Relaxed surfaces of CuNi2N3Li6 (R-3)

Miller indices refer to the conventional cell with roughly a = 6.4 Å, c = 10.7 Å. A slab's termination, or an adsorbate's site, needn't be the most stable one. Unless it was free, the lattice is the bulk crystal's, which may come from another functional.

A (11-20) slab (8 Cu, 48 Li, 24 N and 16 Ni atoms), relaxed in r2SCAN:
96
Lattice="8.0209 0 0 2.8642 9.8738 0 0 0 25.9603" pbc="T T F"
Li 5.429 0.751 7.102
Li 8.647 2.426 7.102
Li 3.846 4.089 7.066
Li 6.861 5.687 7.102
Li 10.079 7.363 7.102
Li 5.278 9.026 7.066
Cu 0.031 0.004 8.033
Cu 1.463 4.941 8.033
Ni 3.186 1.687 8.056
N 4.75 2.487 8.12
Ni 6.311 3.286 8.065
Ni 4.618 6.624 8.056
N 6.182 7.424 8.12
Ni 7.743 8.223 8.065
N 1.626 0.854 8.161
N 7.882 4.109 8.165
N 3.058 5.791 8.161
N 9.314 9.046 8.165
Li 6.01 1.044 9.272
Li 1.128 2.665 9.283
Li 4.261 4.341 9.255
Li 7.442 5.981 9.272
Li 2.56 7.601 9.283
Li 5.693 9.278 9.255
Li 1.155 0.591 10.281
Li 4.311 2.268 10.253
Li 7.464 3.895 10.253
Li 2.587 5.528 10.281
Li 5.744 7.205 10.253
Li 8.896 8.832 10.253
Cu 4.005 -0.001 11.422
N 5.604 0.833 11.375
Ni 7.177 1.656 11.415
N 8.731 2.464 11.398
Ni 2.266 3.274 11.417
N 3.836 4.098 11.375
Cu 5.437 4.936 11.422
N 7.036 5.77 11.375
Ni 8.61 6.592 11.415
N 10.164 7.401 11.398
Ni 3.698 8.211 11.417
N 5.268 9.035 11.375
Li 1.851 0.975 12.426
Li 5.007 2.601 12.409
Li 8.155 4.265 12.401
Li 3.283 5.912 12.426
Li 6.439 7.538 12.409
Li 9.587 9.201 12.401
Li 3.592 3.962 13.534
Li 5.024 8.899 13.534
Li 5.309 0.672 13.56
Li 8.456 2.336 13.552
Li 6.741 5.609 13.56
Li 9.889 7.273 13.552
Cu 0.006 0.001 14.538
Ni 3.176 1.663 14.544
Ni 6.286 3.281 14.546
Cu 1.438 4.938 14.538
Ni 4.608 6.599 14.543
Ni 7.718 8.218 14.546
N 1.607 0.839 14.586
N 4.732 2.473 14.562
N 7.86 4.104 14.586
N 3.039 5.776 14.586
N 6.164 7.41 14.562
N 9.292 9.04 14.586
Li 5.999 1.042 15.708
Li 1.131 2.669 15.707
Li 4.288 4.345 15.679
Li 7.431 5.979 15.708
Li 2.563 7.605 15.707
Li 5.72 9.282 15.679
Li 1.182 0.596 16.705
Li 4.314 2.272 16.678
Li 7.454 3.893 16.688
Li 2.614 5.533 16.705
Li 5.746 7.209 16.678
Li 8.886 8.83 16.689
N 5.581 0.828 17.796
N 8.713 2.45 17.84
N 3.816 4.083 17.8
N 7.013 5.765 17.796
N 10.145 7.386 17.84
N 5.248 9.02 17.8
Ni 7.152 1.651 17.895
Ni 2.256 3.25 17.905
Cu 5.412 4.933 17.928
Ni 8.584 6.588 17.895
Ni 3.689 8.187 17.905
Cu 6.844 9.87 17.928
Li 1.597 0.847 18.894
Li 4.816 2.51 18.858
Li 8.034 4.186 18.858
Li 3.029 5.784 18.894
Li 6.248 7.447 18.858
Li 9.466 9.123 18.859
